Relaxed point defects in Li3InO3 (R-3)

Each is one defect in a periodic cell, named by the atoms that it adds and removes. Nearby atoms may have rearranged, and its site needn't be the most stable one. Unless it was free, the lattice is the bulk crystal's, which may come from another functional.

One interstitial H atom (HIn12Li36O36, charge +1), loosely relaxed in r2SCAN+rVV10:
85
Lattice="2.8022 8.0892 -5.1215 8.4066 1.6178 5.1215 8.4066 -1.6178 -5.1215" pbc="T T T"
O 9.453 6.632 -8.97
In 11.226 6.529 -7.686
O 13.031 6.61 -6.514
O 10.137 1.803 -6.386
O 7.348 6.604 -6.364
O 10.472 4.863 -6.304
Li 6.779 4.77 -5.856
Li 14.774 6.388 -5.787
Li 9.249 3.486 -5.719
Li 9.187 6.244 -5.683
H 11.071 4.826 -5.525
Li 12.945 3.206 -4.593
Li 12.807 6.381 -4.607
Li 4.832 4.958 -4.477
Li 4.711 7.888 -4.472
Li 10.28 7.892 -4.464
Li 7.663 0.205 -4.42
Li 9.968 1.665 -4.432
Li 7.475 2.917 -4.42
Li 16.007 5.055 -4.374
Li 18.435 6.534 -4.403
Li 7.208 6.569 -4.432
Li 15.954 7.823 -4.382
O 9.463 -0.159 -3.912
O 6.28 1.553 -3.871
O 11.916 1.635 -3.934
O 3.788 3.4 -3.879
O 14.998 3.44 -3.867
O 6.603 4.74 -3.876
O 14.708 6.43 -3.874
O 12.154 8.167 -3.869
O 6.582 8.269 -3.873
O 9.281 3.29 -3.81
O 12.129 4.792 -3.772
O 3.628 6.446 -3.769
O 9.17 6.509 -3.761
Li 10.968 6.118 -2.863
In 5.594 -0.051 -2.55
In 11.216 0.063 -2.615
In 5.598 3.203 -2.567
In 11.133 3.246 -2.622
In 2.8 4.806 -2.559
In 8.382 4.833 -2.636
In 13.959 4.814 -2.567
In 13.982 8.046 -2.582
In 16.778 3.251 -2.542
In 8.373 8.118 -2.545
Li 5.199 6.456 -2.237
O 4.631 4.735 -1.377
O 4.875 1.634 -1.252
O 16.082 1.631 -1.266
O 10.468 1.654 -1.252
O 7.329 3.404 -1.257
O 12.889 3.384 -1.26
O 10.196 4.789 -1.335
O 7.527 6.503 -1.29
O 13.19 6.479 -1.281
O 10.15 8.194 -1.252
O 7.396 -0.221 -1.245
O 13.006 -0.165 -1.249
O 15.75 4.647 -1.242
Li 1.181 1.543 -0.763
Li 9.3 0.249 -0.712
Li 3.665 0.251 -0.737
Li 14.889 0.261 -0.706
Li 6.805 1.552 -0.741
Li 12.38 1.552 -0.722
Li 3.528 3.012 -0.737
Li 9.114 3.045 -0.743
Li 14.691 3.011 -0.736
Li 12.076 5.041 -0.683
Li 9.457 6.4 -0.671
Li 11.949 7.916 -0.681
Li 6.507 5.042 -0.644
Li 10.462 1.803 0.715
Li 4.876 1.853 0.701
Li 7.157 3.306 0.744
Li 12.778 3.268 0.736
Li 10.306 4.602 0.688
O 6.653 1.46 1.247
O 9.114 3.208 1.23
O 12.252 1.413 1.264
O 9.451 6.335 1.267
In 8.394 1.604 2.546
O 10.176 1.404 3.84

One interstitial H atom (HIn12Li36O36, charge -1), loosely relaxed in r2SCAN+rVV10:
85
Lattice="2.8022 8.0892 -5.1215 8.4066 1.6178 5.1215 8.4066 -1.6178 -5.1215" pbc="T T T"
O 9.451 6.697 -9.006
In 11.23 6.459 -7.667
H 8.414 4.845 -7.067
O 10.162 1.773 -6.392
O 12.987 6.669 -6.378
O 10.741 4.862 -6.323
O 7.234 6.839 -6.315
Li 9.224 3.62 -5.977
Li 6.965 4.756 -5.965
Li 9.071 6.139 -5.968
Li 12.537 4.772 -5.832
Li 14.766 6.306 -5.818
Li 10.018 1.724 -4.455
Li 4.923 5.019 -4.454
Li 7.676 0.181 -4.391
Li 7.532 2.93 -4.436
Li 13.166 2.959 -4.403
Li 10.519 5.023 -4.44
Li 12.821 6.54 -4.394
Li 18.39 6.525 -4.351
Li 7.205 6.571 -4.435
Li 4.737 7.815 -4.415
Li 10.306 7.785 -4.449
Li 16.096 5.065 -4.35
Li 15.972 7.793 -4.342
O 9.48 -0.163 -3.875
O 11.942 1.589 -3.876
O 3.841 3.433 -3.872
O 9.438 3.433 -3.89
O 15.043 3.413 -3.884
O 6.693 4.672 -3.888
O 3.541 6.434 -3.889
O 9.125 6.432 -3.885
O 14.694 6.431 -3.884
O 6.618 8.304 -3.854
O 12.214 8.269 -3.873
O 6.316 1.565 -3.841
O 12.307 4.664 -3.843
In 11.214 0.012 -2.566
In 5.632 3.237 -2.563
In 11.209 3.228 -2.56
In 8.422 4.848 -2.595
In 2.842 4.854 -2.558
In 8.401 8.073 -2.556
In 5.587 -0.005 -2.541
In 16.812 3.212 -2.542
In 14.025 4.82 -2.539
In 14.011 8.091 -2.537
O 7.393 -0.215 -1.259
O 16.091 1.589 -1.259
O 7.379 3.387 -1.262
O 10.195 4.65 -1.258
O 13.3 6.486 -1.261
O 13.016 -0.195 -1.241
O 10.47 1.642 -1.25
O 4.89 1.687 -1.234
O 12.908 3.363 -1.231
O 15.68 4.434 -1.191
O 4.651 4.642 -1.244
O 7.686 6.493 -1.249
O 10.135 8.222 -1.248
Li 14.897 0.229 -0.693
Li 9.277 0.255 -0.71
Li 3.621 0.359 -0.712
Li 1.171 1.526 -0.709
Li 6.808 1.532 -0.72
Li 12.385 1.513 -0.686
Li 14.691 2.928 -0.705
Li 3.565 3.067 -0.712
Li 9.158 3.051 -0.713
Li 6.527 5.102 -0.702
Li 12.08 5.109 -0.713
Li 9.595 6.368 -0.701
Li 11.926 7.892 -0.699
Li 4.879 1.807 0.717
Li 10.46 1.79 0.716
Li 7.231 3.298 0.704
Li 12.813 3.307 0.725
Li 10.348 4.576 0.729
O 6.668 1.435 1.242
O 9.135 3.186 1.247
O 9.506 6.247 1.234
O 12.26 1.444 1.251
In 8.396 1.593 2.552
O 10.151 1.42 3.87
